Relaxed structures from a DFT study of a free-standing (101) film of 6 cation layers cut from tetragonal (P42/nmc) HfO2; indexed on a 3.6 × 3.6 × 5.2 Å cell, bare, doped with 2 Sc for Hf and 1 O vacancy per 45 Å² cell

They can include metastable forms, forms that only their symmetry keeps from distorting, and reference structures, such as a clean host or a free molecule. Many lattices were held, and may come from another functional. Learned potentials proposed many of the starting structures, and made any amorphous part.

A film (22 Hf, 47 O and 2 Sc atoms), relaxed in r2SCAN+rVV10:
71
Lattice="7.1306 0 0 3.5653 6.2695 0 0 0 30.6" pbc="T T F"
O 10.156 5.948 7.001
O 3.547 0.281 7.095
O 5.547 3.464 7.217
O 8.902 3.439 7.63
Hf 5.458 1.088 7.879
Hf 3.785 4.351 7.959
Hf 7.132 4.597 8.008
Hf 2.095 1.421 8.209
O 5.338 5.675 8.67
O 7.184 1.618 8.797
O 3.865 2.296 8.767
O 8.447 5.864 9.152
O 6.668 3.963 9.899
O 3.54 4.529 9.978
O 2.083 1.418 10.279
Hf 5.456 5.494 10.828
O 5.379 1.549 10.937
Hf 7.349 2.3 10.909
Hf 3.678 2.645 11.013
Hf 9.13 5.708 11.11
O 8.912 3.684 11.586
O 0.295 0.27 11.658
O 7.154 5.869 11.785
O 4.886 3.954 12.074
O 3.086 1.977 12.871
O 7.109 2.536 12.945
O 9.189 5.715 13.255
Hf 8.999 3.519 13.773
Hf 3.779 0.328 13.895
O 5.357 5.852 13.898
Hf 7.211 0.658 13.987
Hf 5.553 3.739 14.062
O 5.332 1.723 14.558
O 7.401 4.558 14.615
O 3.575 3.903 14.731
O 1.301 1.985 15.045
O 6.631 0.011 15.844
O 3.532 0.561 15.913
O 5.603 3.75 16.214
Hf 5.417 1.555 16.747
O 8.914 3.893 16.84
Hf 3.76 4.618 16.841
Hf 1.945 1.789 17.029
Hf 7.202 4.952 16.95
O 5.305 6.025 17.498
O 3.81 2.585 17.579
O 7.115 1.942 17.709
O 4.841 0.021 18.013
O 6.674 4.34 18.819
O 3.521 4.844 18.883
O 1.999 1.809 19.199
Hf 5.394 5.873 19.635
O 5.326 1.913 19.821
Hf 7.285 2.644 19.916
Hf 3.613 2.998 19.922
Hf 9.037 6.068 20.001
O 8.83 4.036 20.465
O 7.35 0.534 20.56
O 3.437 0.167 20.695
O 5.036 4.326 20.912
O 3.36 2.622 21.887
O 7.147 2.715 21.954
O 8.99 5.997 22.08
Sc 8.87 4.014 22.567
Hf 3.61 0.692 22.755
Sc 7.047 0.756 22.858
Hf 5.265 3.749 22.852
O 6.916 4.917 23.308
O 1.782 1.05 23.407
O 3.67 4.803 23.414
O 5.204 1.807 23.599

A film (22 Hf, 47 O and 2 Sc atoms), relaxed in r2SCAN+rVV10:
71
Lattice="7.1306 0 0 3.5653 6.2695 0 0 0 31.4" pbc="T T F"
O 8.381 4.908 7.001
O 6.654 1.106 7.448
O 5.234 4.169 7.409
O 3.35 0.89 7.812
Hf 10.122 5.264 7.903
Hf 4.946 2.313 8.129
O 2.962 3.25 8.282
Hf 6.884 5.147 8.292
Hf 1.474 1.763 8.373
O 7.145 3.105 8.973
O 4.757 6.123 9.022
O 8.834 5.732 9.354
O 4.871 2.47 10.094
O 1.856 1.892 10.444
O 6.648 5.064 10.526
Hf 6.839 2.951 11.023
O 3.559 4.808 11.17
Hf 5.051 6.211 11.181
O 6.708 0.979 11.393
Hf 8.79 5.784 11.358
Hf 3.42 2.852 11.553
O 3.728 0.775 12.053
O 8.468 3.819 12.056
O 5.39 3.339 12.434
O 1.474 0.146 13.204
O 3.173 2.72 13.63
O 9.123 5.858 13.596
Hf 3.435 0.602 14.114
O 7.289 2.485 14.254
Hf 8.761 3.935 14.327
Hf 5.385 3.458 14.445
O 6.859 4.909 14.501
Hf 7.164 0.519 14.631
O 3.864 4.687 15.145
O 5.024 1.534 15.168
O 1.998 0.998 15.546
O 8.759 4.077 16.322
O 6.886 0.379 16.708
O 5.705 3.55 16.695
Hf 3.597 4.55 17.23
O 3.888 0.168 17.345
Hf 5.367 1.615 17.394
Hf 1.986 1.128 17.549
O 3.462 2.589 17.679
Hf 7.305 4.479 17.75
O 7.574 2.362 18.205
O 5.181 5.489 18.281
O 9.281 4.951 18.649
O 5.396 1.677 19.413
O 2.229 1.238 19.818
O 7.027 4.307 19.799
Hf 7.325 2.212 20.288
O 4.014 4.126 20.453
Hf 5.536 5.55 20.611
Hf 9.243 5.108 20.669
Hf 3.904 2.145 20.762
O 7.202 0.281 20.941
O 4.059 0.046 21.227
O 8.847 3.163 21.429
O 5.929 2.683 21.706
O 5.541 5.437 22.628
O 3.684 2.073 22.777
O 9.334 5.25 22.796
Sc 7.594 6.222 23.29
Hf 5.549 3.098 23.623
Hf 2.1 3.233 23.551
Sc 3.844 6.188 23.683
O 7.338 4.056 24.042
O 1.439 1.464 24.144
O 5.675 1.173 24.193
O 3.874 4.091 24.399

A film (22 Hf, 47 O and 2 Sc atoms), relaxed in r2SCAN+rVV10:
71
Lattice="7.1306 0 0 3.5653 6.2695 0 0 0 30.5" pbc="T T F"
O 10.152 6.008 6.991
O 3.542 0.339 7.088
O 5.541 3.523 7.208
O 8.897 3.498 7.621
Hf 5.452 1.146 7.869
Hf 3.78 4.409 7.949
Hf 7.126 4.655 8
Hf 2.088 1.479 8.202
O 5.332 5.733 8.662
O 7.178 1.677 8.789
O 3.86 2.355 8.759
O 8.444 5.922 9.143
O 6.661 4.021 9.891
O 3.536 4.588 9.969
O 2.077 1.476 10.271
Hf 5.449 5.551 10.82
O 5.372 1.608 10.932
Hf 7.343 2.359 10.904
Hf 3.671 2.705 11.003
Hf 9.128 5.766 11.1
O 0.29 0.33 11.648
O 8.907 3.743 11.576
O 7.15 5.927 11.774
O 4.878 4.012 12.068
O 3.072 2.037 12.86
O 7.106 2.6 12.939
O 9.186 5.771 13.245
Hf 8.993 3.578 13.767
Hf 3.776 0.389 13.868
O 5.354 5.913 13.884
Hf 7.208 0.716 13.984
Hf 5.543 3.802 14.061
O 5.326 1.78 14.536
O 7.398 4.624 14.617
O 3.569 3.957 14.725
O 1.281 2.05 15.046
O 6.629 0.068 15.839
O 3.517 0.638 15.883
O 5.601 3.804 16.213
Hf 5.401 1.612 16.719
O 8.902 3.945 16.85
Hf 3.751 4.671 16.866
Hf 7.204 5.034 16.912
Hf 1.953 1.846 17.027
O 5.312 6.079 17.471
O 3.804 2.634 17.562
O 7.092 1.998 17.729
O 4.829 0.093 17.97
O 6.695 4.417 18.809
O 3.56 4.903 18.893
O 1.96 1.827 19.183
Hf 5.364 5.908 19.605
Hf 7.251 2.692 19.802
O 5.357 1.939 19.9
Sc 3.626 3.006 19.88
Sc 9.001 6.122 19.906
O 8.803 4.064 20.487
O 7.392 0.547 20.699
O 3.361 0.236 20.751
O 5.125 4.343 20.935
O 3.335 2.713 22.019
O 7.236 2.751 21.997
O 8.951 6.001 22.086
Hf 8.869 4.034 22.467
Hf 3.603 0.729 22.678
Hf 7.059 0.771 22.728
Hf 5.286 3.789 22.797
O 6.968 4.916 23.314
O 1.766 1.006 23.445
O 3.672 4.922 23.371
O 5.325 1.802 23.509

A film (22 Hf, 47 O and 2 Sc atoms), relaxed in r2SCAN+rVV10:
71
Lattice="7.1306 0 0 3.5653 6.2695 0 0 0 30.2" pbc="T T F"
O 3.543 0.257 6.976
O 7.111 0.255 6.977
O 5.326 3.683 7.161
O 8.895 3.682 7.164
Hf 3.546 4.63 7.794
Hf 7.11 4.629 7.798
Hf 1.763 1.41 7.893
Hf 5.328 1.409 7.892
O 3.547 2.306 8.474
O 7.11 2.309 8.467
O 5.33 5.798 8.7
O 8.89 5.8 8.698
O 3.545 4.432 9.859
O 7.11 4.428 9.864
O 1.762 1.647 10.095
O 5.331 1.644 10.099
Hf 3.546 2.544 10.691
Hf 7.112 2.541 10.694
Hf 5.328 5.64 10.748
Hf 8.897 5.645 10.748
O 3.545 0.254 11.322
O 7.115 0.25 11.331
O 5.321 3.755 11.585
O 8.897 3.755 11.577
O 3.529 2.355 12.777
O 7.119 2.359 12.771
O 8.893 5.877 13.047
O 5.335 5.877 13.067
Hf 3.554 0.489 13.625
Hf 7.11 0.486 13.65
Hf 8.899 3.594 13.643
Hf 5.335 3.615 13.665
O 3.541 4.459 14.239
O 7.126 4.459 14.263
O 1.739 1.732 14.536
O 5.339 1.734 14.495
O 3.587 0.341 15.678
O 7.044 0.301 15.705
O 5.335 3.828 15.968
O 8.903 3.829 16.035
Hf 5.33 1.538 16.547
Hf 1.785 1.63 16.605
Hf 3.566 4.706 16.599
Hf 7.118 4.743 16.561
O 3.586 2.424 17.23
O 7.088 2.387 17.241
O 5.357 5.975 17.317
O 8.832 5.982 17.495
O 6.954 4.521 18.612
O 3.653 4.617 18.642
O 1.75 1.71 18.899
O 5.364 1.753 19.228
Hf 5.344 5.781 19.352
Sc 3.524 2.713 19.513
Hf 7.155 2.693 19.509
Sc 8.95 5.894 19.543
O 8.869 3.906 20.228
O 0.189 0.296 20.431
O 3.377 0.265 20.416
O 5.369 4.064 20.576
O 3.41 2.585 21.725
O 7.27 2.567 21.685
O 8.916 5.844 21.811
Hf 8.907 3.875 22.185
Hf 3.622 0.602 22.394
Hf 7.066 0.594 22.427
Hf 5.333 3.618 22.482
O 3.715 4.778 23.03
O 6.979 4.759 23.017
O 1.781 0.876 23.141
O 5.353 1.651 23.224

A film (22 Hf, 47 O and 2 Sc atoms), relaxed in r2SCAN+rVV10:
71
Lattice="7.1306 0 0 3.5653 6.2695 0 0 0 30.3" pbc="T T F"
O 3.574 0.282 7.031
O 7.131 0.281 7.022
O 5.362 3.71 7.211
O 8.923 3.707 7.213
Hf 3.577 4.657 7.846
Hf 7.141 4.654 7.846
Hf 1.801 1.439 7.945
Hf 5.366 1.431 7.941
O 3.581 2.338 8.519
O 7.144 2.329 8.524
O 5.35 5.827 8.748
O 8.926 5.823 8.751
O 3.578 4.456 9.914
O 7.136 4.456 9.908
O 1.8 1.673 10.146
O 5.36 1.67 10.149
Hf 3.58 2.57 10.741
Hf 7.145 2.567 10.746
Hf 5.361 5.666 10.797
Hf 8.931 5.672 10.8
O 3.579 0.274 11.379
O 7.148 0.282 11.376
O 5.36 3.78 11.638
O 8.919 3.783 11.627
O 3.556 2.382 12.823
O 7.153 2.383 12.826
O 5.363 5.904 13.118
O 8.93 5.902 13.1
Hf 3.586 0.515 13.676
Hf 7.143 0.512 13.702
Hf 5.369 3.643 13.716
Hf 8.932 3.62 13.694
O 3.576 4.479 14.296
O 7.159 4.49 14.311
O 5.363 1.761 14.544
O 1.774 1.758 14.59
O 3.619 0.368 15.73
O 7.067 0.324 15.754
O 5.373 3.854 16.022
O 8.933 3.857 16.09
Hf 5.362 1.564 16.596
Hf 7.152 4.773 16.616
Hf 1.821 1.658 16.66
Hf 3.601 4.729 16.65
O 7.12 2.403 17.3
O 3.621 2.456 17.28
O 5.384 6.003 17.369
O 8.855 6.012 17.552
O 6.976 4.541 18.664
O 3.68 4.647 18.695
O 1.789 1.737 18.953
O 5.393 1.781 19.291
Hf 5.374 5.808 19.406
Sc 3.559 2.746 19.571
Hf 7.19 2.714 19.563
Sc 8.982 5.923 19.598
O 8.897 3.934 20.283
O 0.22 0.329 20.483
O 3.406 0.286 20.473
O 5.387 4.095 20.633
O 7.297 2.596 21.74
O 3.437 2.611 21.78
O 8.947 5.872 21.865
Hf 8.935 3.903 22.24
Hf 3.65 0.628 22.449
Hf 7.094 0.622 22.482
Hf 5.36 3.645 22.538
O 3.742 4.805 23.085
O 7.008 4.786 23.073
O 1.809 0.903 23.196
O 5.381 1.678 23.278

A film (22 Hf, 47 O and 2 Sc atoms), relaxed in r2SCAN+rVV10:
71
Lattice="7.1306 0 0 3.5653 6.2695 0 0 0 30.2" pbc="T T F"
O 3.57 0.268 7.002
O 7.136 0.268 7.002
O 5.351 3.695 7.185
O 8.916 3.694 7.186
Hf 3.569 4.641 7.82
Hf 7.134 4.641 7.82
Hf 1.784 1.421 7.918
Hf 5.349 1.42 7.919
O 3.568 2.321 8.495
O 7.132 2.321 8.495
O 5.352 5.81 8.724
O 8.918 5.809 8.725
O 3.572 4.441 9.886
O 7.134 4.442 9.886
O 1.785 1.656 10.119
O 5.351 1.656 10.123
Hf 3.567 2.554 10.717
Hf 7.134 2.554 10.717
Hf 5.351 5.651 10.771
Hf 8.916 5.653 10.775
O 3.566 0.262 11.352
O 7.136 0.262 11.352
O 5.352 3.764 11.609
O 8.917 3.765 11.602
O 3.552 2.37 12.797
O 7.152 2.369 12.797
O 5.351 5.883 13.089
O 8.917 5.882 13.072
Hf 3.571 0.499 13.656
Hf 7.131 0.499 13.656
Hf 5.351 3.63 13.686
Hf 8.917 3.603 13.676
O 3.561 4.467 14.284
O 7.142 4.467 14.283
O 5.351 1.741 14.501
O 1.787 1.74 14.561
O 3.618 0.334 15.709
O 7.086 0.334 15.709
O 5.352 3.821 16.002
O 8.917 3.831 16.078
Hf 5.351 1.55 16.544
Hf 1.786 1.613 16.639
Hf 3.581 4.746 16.614
Hf 7.122 4.745 16.615
O 3.614 2.384 17.285
O 7.089 2.384 17.285
O 5.351 5.973 17.355
O 8.917 6.004 17.502
O 3.643 4.55 18.656
O 7.061 4.551 18.657
O 1.786 1.812 18.9
O 5.351 1.781 19.233
Sc 5.351 5.769 19.382
Hf 3.536 2.709 19.533
Hf 7.167 2.71 19.533
Sc 8.916 5.887 19.538
O 8.917 3.91 20.28
O 3.406 0.36 20.391
O 7.297 0.359 20.391
O 5.352 4.014 20.57
O 3.416 2.603 21.713
O 7.287 2.603 21.713
O 8.917 5.852 21.816
Hf 8.917 3.906 22.239
Hf 3.627 0.612 22.378
Hf 7.076 0.612 22.378
Hf 5.351 3.634 22.487
O 3.713 4.782 23.03
O 6.99 4.782 23.03
O 1.786 0.883 23.118
O 5.352 1.669 23.198

A film (22 Hf, 47 O and 2 Sc atoms), relaxed in r2SCAN+rVV10:
71
Lattice="7.1306 0 0 3.5653 6.2695 0 0 0 30.5" pbc="T T F"
O 10.155 5.979 6.987
O 3.547 0.312 7.082
O 5.545 3.496 7.203
O 8.902 3.47 7.615
Hf 5.456 1.116 7.867
Hf 3.784 4.382 7.944
Hf 7.131 4.627 7.995
Hf 2.094 1.452 8.196
O 5.337 5.706 8.655
O 7.184 1.65 8.784
O 3.864 2.328 8.755
O 8.446 5.894 9.14
O 6.665 3.993 9.885
O 3.54 4.561 9.964
O 2.082 1.447 10.266
Hf 5.454 5.526 10.812
O 5.376 1.58 10.926
Hf 7.348 2.33 10.897
Hf 3.675 2.677 10.998
Hf 9.129 5.738 11.101
O 0.295 0.302 11.645
O 8.911 3.714 11.571
O 7.151 5.898 11.773
O 4.883 3.986 12.06
O 3.08 2.008 12.857
O 7.111 2.57 12.932
O 9.188 5.744 13.242
Hf 8.996 3.543 13.766
Hf 3.779 0.36 13.877
O 5.356 5.884 13.887
Hf 7.213 0.69 13.98
Hf 5.551 3.775 14.042
O 5.328 1.757 14.528
O 7.401 4.591 14.604
O 3.575 3.932 14.721
O 1.292 2.015 15.044
O 6.61 0.036 15.827
O 3.535 0.602 15.899
O 5.605 3.773 16.194
Hf 5.412 1.603 16.704
O 8.91 3.92 16.843
Hf 3.753 4.645 16.832
Hf 7.198 4.987 16.914
Hf 1.948 1.819 17.057
O 5.295 6.037 17.447
O 3.822 2.625 17.579
O 7.096 1.975 17.695
O 4.836 0.069 17.989
O 6.701 4.414 18.797
O 3.51 4.925 18.879
O 1.995 1.744 19.188
Hf 5.383 5.866 19.587
Sc 7.244 2.664 19.791
O 5.344 1.852 19.935
Sc 3.622 2.957 19.865
Hf 9.04 6.077 19.911
O 8.842 4.037 20.491
O 3.422 0.13 20.735
O 7.372 0.442 20.718
O 5.105 4.288 20.91
O 3.33 2.63 21.996
O 7.26 2.685 22.043
O 8.965 5.942 22.098
Hf 8.878 3.948 22.469
Hf 3.614 0.668 22.689
Hf 7.074 0.723 22.748
Hf 5.304 3.722 22.767
O 6.967 4.869 23.301
O 3.687 4.845 23.362
O 1.782 0.942 23.46
O 5.313 1.736 23.513

A film (22 Hf, 47 O and 2 Sc atoms), relaxed in r2SCAN+rVV10:
71
Lattice="7.1306 0 0 3.5653 6.2695 0 0 0 30.5" pbc="T T F"
O 4.147 6.144 7.008
O 3.609 0.478 7.101
O 8.744 3.661 7.218
O 5.392 3.638 7.636
Hf 1.709 1.28 7.891
Hf 3.375 4.549 7.957
Hf 7.164 4.789 8.019
Hf 5.066 1.618 8.209
O 8.956 5.875 8.66
O 7.104 1.819 8.798
O 3.298 2.5 8.766
O 5.861 6.062 9.173
O 7.655 4.154 9.908
O 3.612 4.739 9.974
O 5.066 1.599 10.28
Hf 8.846 5.698 10.82
O 1.789 1.75 10.934
Hf 6.945 2.488 10.913
Hf 3.482 2.849 10.996
Hf 5.164 5.922 11.132
O 5.382 3.877 11.527
O 6.868 0.474 11.648
O 7.158 6.046 11.827
O 9.454 4.177 12.098
O 4.056 2.183 12.861
O 7.198 2.784 12.938
O 5.128 5.894 13.27
Hf 5.305 3.728 13.682
Hf 3.408 0.487 13.912
Sc 7.079 0.876 13.955
O 8.921 6.022 14.007
Hf 8.769 3.924 14.051
O 1.909 1.882 14.502
O 6.892 4.656 14.688
O 3.683 4.236 14.8
O 5.674 2.225 14.996
O 7.371 0.507 16.024
O 3.478 0.581 16.065
O 8.802 3.733 16.212
Hf 1.806 1.733 16.654
Hf 5.369 1.558 16.841
Hf 3.48 4.796 16.803
Sc 7.199 4.842 16.908
O 3.836 2.811 17.329
O 8.986 5.891 17.455
O 6.974 2.627 17.566
O 5.304 5.283 17.562
O 2.043 1.464 18.667
O 7.316 4.729 19.014
O 5.202 1.524 19.097
O 3.318 4.619 19.079
Hf 5.341 5.754 19.641
Hf 3.501 2.613 19.693
Hf 7.026 2.67 19.693
Hf 8.887 5.834 19.684
O 7.264 0.64 20.255
O 5.369 3.753 20.293
O 3.419 0.43 20.549
O 8.798 3.236 20.575
O 9.089 5.593 21.674
O 3.735 2.554 21.782
O 6.787 2.476 21.914
O 5.113 5.659 21.874
Hf 6.996 0.557 22.508
Hf 5.236 3.773 22.512
Hf 3.526 0.472 22.609
Hf 8.934 3.576 22.603
O 1.783 1.548 23.244
O 7.154 4.679 23.201
O 5.233 1.092 23.492
O 3.46 4.43 23.471

A film (22 Hf, 47 O and 2 Sc atoms), relaxed in r2SCAN+rVV10:
71
Lattice="7.1306 0 0 3.5653 6.2695 0 0 0 30.7" pbc="T T F"
O 4.196 6.153 7.012
O 3.659 0.487 7.103
O 8.793 3.667 7.223
O 5.44 3.646 7.639
Hf 1.757 1.291 7.894
Hf 3.425 4.557 7.961
Hf 7.212 4.797 8.022
Hf 5.115 1.627 8.212
O 9.004 5.882 8.664
O 7.153 1.824 8.802
O 3.347 2.507 8.77
O 5.91 6.071 9.175
O 7.699 4.161 9.911
O 3.663 4.745 9.976
O 5.115 1.609 10.284
Hf 8.892 5.707 10.822
O 1.838 1.758 10.936
Hf 6.994 2.494 10.921
Hf 3.53 2.856 11.001
Hf 5.212 5.93 11.132
O 5.428 3.885 11.54
O 6.915 0.478 11.65
O 7.206 6.051 11.831
O 9.496 4.186 12.098
O 4.098 2.19 12.869
O 7.25 2.784 12.942
O 5.178 5.912 13.271
Hf 5.341 3.736 13.689
Hf 3.448 0.491 13.92
Sc 7.13 0.871 13.971
Hf 8.806 3.94 14.047
O 8.96 6.037 14.014
O 1.968 1.906 14.527
O 6.925 4.657 14.69
O 3.713 4.269 14.782
O 5.745 2.228 14.995
O 0.323 0.5 16.048
O 3.501 0.54 16.067
O 8.816 3.78 16.214
Hf 1.889 1.781 16.653
Hf 5.422 1.589 16.838
Hf 3.496 4.808 16.81
Sc 7.227 4.859 16.93
O 3.876 2.815 17.137
O 9.001 5.937 17.488
O 7.061 2.597 17.617
O 5.316 5.186 17.656
O 2.316 1.385 18.634
O 3.113 4.416 19.009
O 5.149 1.624 19.108
O 7.359 4.705 19.098
Hf 5.453 5.822 19.639
Hf 6.953 2.661 19.725
Hf 8.948 5.901 19.665
O 7.294 0.593 19.807
Hf 3.467 2.613 19.802
O 5.299 3.829 20.375
O 3.532 0.404 20.677
O 8.708 2.978 20.747
O 9.368 5.445 21.602
O 6.468 2.187 21.887
O 5.076 5.808 21.913
O 3.685 2.551 21.969
Hf 5.243 3.849 22.469
Hf 3.331 0.533 22.697
Hf 8.995 3.608 22.671
Hf 6.867 0.443 22.815
O 7.127 4.595 23.075
O 1.666 1.613 23.428
O 3.53 4.516 23.579
O 5.077 0.729 23.688

A film (22 Hf, 47 O and 2 Sc atoms), relaxed in r2SCAN+rVV10:
71
Lattice="7.1306 0 0 3.5653 6.2695 0 0 0 30.5" pbc="T T F"
O 4.102 0.062 7
O 5.251 4.215 7.159
O 8.835 3.532 7.356
O 7.169 0.299 7.602
Hf 3.478 4.468 7.996
Hf 7.014 4.718 7.983
Hf 5.308 1.061 8.243
Hf 1.524 1.65 8.279
O 3.574 2.305 8.605
O 6.814 2.609 8.722
O 8.859 5.474 9.135
O 5.946 6.1 9.137
O 4.054 4.411 9.912
O 5.271 1.424 10.327
O 1.585 2.015 10.255
Hf 3.514 2.568 10.8
O 7.133 4.442 10.849
Hf 6.885 2.431 11.074
Hf 5.366 5.523 11.126
Hf 8.73 5.715 11.264
O 7.14 0.278 11.533
O 3.439 0.645 11.763
O 5.07 3.415 11.985
O 2.323 3.762 11.997
O 7.199 2.417 13.097
O 5.339 5.724 13.248
O 8.934 5.884 13.312
Hf 7.208 0.435 13.858
Hf 8.886 3.654 14.037
Sc 3.565 0.379 14.13
Hf 5.447 3.652 14.092
O 3.591 4.373 14.465
O 7.174 4.575 14.53
O 1.978 1.707 14.613
O 5.163 1.739 14.676
O 7.169 0.331 15.829
O 3.554 0.331 16.144
O 5.399 3.84 16.211
O 8.927 3.793 16.196
Hf 5.331 1.544 16.844
Hf 1.839 1.548 16.858
Hf 3.59 4.698 16.886
Sc 7.178 4.681 16.886
O 7.141 2.355 17.435
O 3.599 2.514 17.397
O 9.081 5.943 17.686
O 5.189 5.956 17.723
O 7.157 4.574 18.92
O 3.565 4.515 18.951
O 1.837 1.795 19.092
O 5.336 1.761 19.118
Hf 7.15 2.646 19.688
Hf 3.588 2.64 19.773
Hf 5.361 5.732 19.783
Hf 8.938 5.737 19.778
O 3.574 0.383 20.394
O 7.158 0.411 20.354
O 5.363 3.841 20.609
O 8.929 3.84 20.624
O 3.592 2.48 21.81
O 7.139 2.503 21.758
O 5.354 5.96 22.001
O 8.942 5.977 21.982
Hf 3.581 0.565 22.575
Hf 7.148 0.645 22.578
Hf 5.361 3.651 22.68
Hf 8.936 3.656 22.683
O 3.579 4.586 23.324
O 7.153 4.623 23.31
O 5.398 1.75 23.5
O 1.771 1.75 23.487
